Relaxed surfaces of Ca2Pt2Ga (C2/c)

Miller indices refer to the conventional cell with roughly a = 9.8 Å, b = 5.7 Å, c = 7.8 Å, beta = 102.4°. A slab's termination, or an adsorbate's site, needn't be the most stable one. Unless it was free, the lattice is the bulk crystal's, which may come from another functional.

A (101) slab (16 Ca, 8 Ga and 16 Pt atoms), relaxed in RPBE:
40
Lattice="5.766 0 0 0 14.0551 0 0 0 24.5508" pbc="T T F"
Pt 4.943 5.447 7.841
Pt 3.706 12.475 7.841
Ca 2.198 1.032 7.903
Ca 0.685 8.06 7.903
Ga 5.132 2.98 8.101
Ga 3.517 10.008 8.101
Ca 2.108 4.796 8.417
Ca 0.775 11.823 8.417
Pt 5.057 0.559 8.758
Pt 3.592 7.586 8.758
Pt 0.904 2.614 10.206
Pt 1.979 9.641 10.206
Ca 5.025 5.32 10.657
Ca 3.624 12.347 10.657
Ga 0.726 0.119 10.879
Ga 2.157 7.146 10.879
Ca 3.741 1.931 11.193
Ca 4.908 8.958 11.193
Pt 2.161 4.637 11.514
Pt 0.722 11.665 11.514
Pt 3.605 6.805 13.037
Pt 5.044 13.833 13.037
Ca 0.858 2.484 13.358
Ca 2.025 9.511 13.358
Ga 3.609 4.296 13.671
Ga 5.04 11.324 13.671
Ca 0.741 6.122 13.893
Ca 2.142 13.15 13.893
Pt 3.787 1.801 14.345
Pt 4.862 8.829 14.345
Pt 2.174 3.856 15.792
Pt 0.709 10.884 15.792
Ca 3.658 6.647 16.134
Ca 4.991 13.674 16.134
Ga 2.249 1.434 16.45
Ga 0.634 8.462 16.45
Ca 5.081 3.382 16.648
Ca 3.568 10.41 16.648
Pt 0.823 5.995 16.709
Pt 2.06 13.022 16.709

A (101) slab with O added as an adsorbate (32 Ca, 16 Ga, 1 O and 32 Pt atoms), relaxed in RPBE with the first 40 atoms held:
81
Lattice="11.5319 0 0 0 14.0551 0 0 0 24.5508" pbc="T T F"
Pt 4.943 5.447 6.591
Pt 10.709 5.447 6.591
Pt 3.706 12.475 6.591
Pt 9.472 12.475 6.591
Ca 2.198 1.032 6.653
Ca 7.964 1.032 6.653
Ca 0.685 8.06 6.653
Ca 6.451 8.06 6.653
Ga 5.132 2.98 6.851
Ga 10.898 2.98 6.851
Ga 3.517 10.008 6.851
Ga 9.283 10.008 6.851
Ca 2.108 4.796 7.167
Ca 7.874 4.796 7.167
Ca 0.775 11.823 7.167
Ca 6.541 11.823 7.167
Pt 5.057 0.559 7.508
Pt 10.823 0.559 7.508
Pt 3.592 7.586 7.508
Pt 9.358 7.586 7.508
Pt 0.904 2.614 8.956
Pt 6.67 2.614 8.956
Pt 1.979 9.641 8.956
Pt 7.745 9.641 8.956
Ca 5.025 5.32 9.407
Ca 10.791 5.32 9.407
Ca 3.624 12.347 9.407
Ca 9.39 12.347 9.407
Ga 0.726 0.119 9.629
Ga 6.492 0.119 9.629
Ga 2.157 7.146 9.629
Ga 7.923 7.146 9.629
Ca 3.741 1.931 9.943
Ca 9.507 1.931 9.943
Ca 4.908 8.958 9.943
Ca 10.674 8.958 9.943
Pt 2.161 4.637 10.264
Pt 7.927 4.637 10.264
Pt 0.722 11.665 10.264
Pt 6.488 11.665 10.264
Pt 10.76 13.804 11.729
Pt 3.626 6.811 11.788
Pt 9.388 6.812 11.787
Pt 5.025 13.823 11.773
Ca 6.625 2.483 12.082
Ca 2.035 9.503 12.11
Ca 7.801 9.514 12.105
Ca 0.808 2.386 12.389
Ga 3.621 4.303 12.392
Ga 9.388 4.298 12.421
Ga 5.052 11.323 12.43
Ga 10.824 11.332 12.436
Ca 6.537 6.126 12.647
Ca 7.888 13.145 12.638
Ca 0.769 6.116 12.652
Ca 2.159 13.116 12.655
Pt 9.371 1.769 12.957
Pt 3.819 1.821 13.073
Pt 4.887 8.832 13.086
Pt 10.641 8.842 13.092
Pt 7.947 3.862 14.524
Pt 0.755 10.902 14.537
Pt 6.506 10.893 14.54
Pt 2.39 4.004 14.607
O 0.42 1.656 14.714
Ca 10.814 13.799 14.836
Ca 3.719 6.66 14.896
Ca 9.463 6.656 14.885
Ca 5.008 13.689 14.879
Ga 7.958 1.442 15.155
Ga 2.333 1.454 15.225
Ga 0.662 8.48 15.189
Ga 6.447 8.477 15.188
Ca 3.621 10.416 15.397
Ca 9.382 10.462 15.385
Ca 5.137 3.389 15.451
Ca 10.872 3.384 15.466
Pt 0.87 6.028 15.475
Pt 6.651 6.016 15.472
Pt 2.183 12.963 15.497
Pt 7.828 13.038 15.457

A (101) slab with O added as an adsorbate (32 Ca, 16 Ga, 1 O and 32 Pt atoms), relaxed in RPBE with the first 40 atoms held:
81
Lattice="11.5319 0 0 0 14.0551 0 0 0 24.5508" pbc="T T F"
Pt 4.943 5.447 6.591
Pt 10.709 5.447 6.591
Pt 3.706 12.475 6.591
Pt 9.472 12.475 6.591
Ca 2.198 1.032 6.653
Ca 7.964 1.032 6.653
Ca 0.685 8.06 6.653
Ca 6.451 8.06 6.653
Ga 5.132 2.98 6.851
Ga 10.898 2.98 6.851
Ga 3.517 10.008 6.851
Ga 9.283 10.008 6.851
Ca 2.108 4.796 7.167
Ca 7.874 4.796 7.167
Ca 0.775 11.823 7.167
Ca 6.541 11.823 7.167
Pt 5.057 0.559 7.508
Pt 10.823 0.559 7.508
Pt 3.592 7.586 7.508
Pt 9.358 7.586 7.508
Pt 0.904 2.614 8.956
Pt 6.67 2.614 8.956
Pt 1.979 9.641 8.956
Pt 7.745 9.641 8.956
Ca 5.025 5.32 9.407
Ca 10.791 5.32 9.407
Ca 3.624 12.347 9.407
Ca 9.39 12.347 9.407
Ga 0.726 0.119 9.629
Ga 6.492 0.119 9.629
Ga 2.157 7.146 9.629
Ga 7.923 7.146 9.629
Ca 3.741 1.931 9.943
Ca 9.507 1.931 9.943
Ca 4.908 8.958 9.943
Ca 10.674 8.958 9.943
Pt 2.161 4.637 10.264
Pt 7.927 4.637 10.264
Pt 0.722 11.665 10.264
Pt 6.488 11.665 10.264
Pt 3.615 6.807 11.789
Pt 9.367 6.798 11.785
Pt 5.053 13.829 11.792
Pt 10.821 13.822 11.781
Ca 0.887 2.472 12.112
Ca 6.602 2.503 12.142
Ca 2.027 9.508 12.098
Ca 7.79 9.521 12.11
Ga 3.603 4.312 12.425
Ga 9.375 4.296 12.423
Ga 5.06 11.344 12.449
Ga 10.807 11.317 12.416
Ca 0.74 6.117 12.638
Ca 6.516 6.13 12.647
Ca 2.171 13.165 12.663
Ca 7.9 13.164 12.657
Pt 3.751 1.818 12.962
Pt 9.588 1.809 13.076
Pt 4.863 8.844 13.094
Pt 10.613 8.819 13.086
Pt 2.159 3.847 14.499
Pt 0.697 10.825 14.52
Pt 7.952 3.854 14.55
Pt 6.5 10.898 14.561
Ca 3.673 6.616 14.868
Ca 9.433 6.63 14.887
Ca 10.784 13.666 14.869
Ca 5.025 13.806 15.124
Ga 8.119 1.43 15.183
Ga 0.637 8.431 15.195
Ga 6.396 8.472 15.194
Ga 2.483 1.444 15.376
Ca 10.87 3.365 15.393
Ca 3.563 10.442 15.366
Ca 9.353 10.398 15.408
Pt 1.966 12.989 15.437
Pt 0.825 5.975 15.454
Pt 6.621 6.011 15.456
Pt 7.889 13.017 15.464
Ca 5.084 3.318 15.674
O 4.226 1.455 16.236
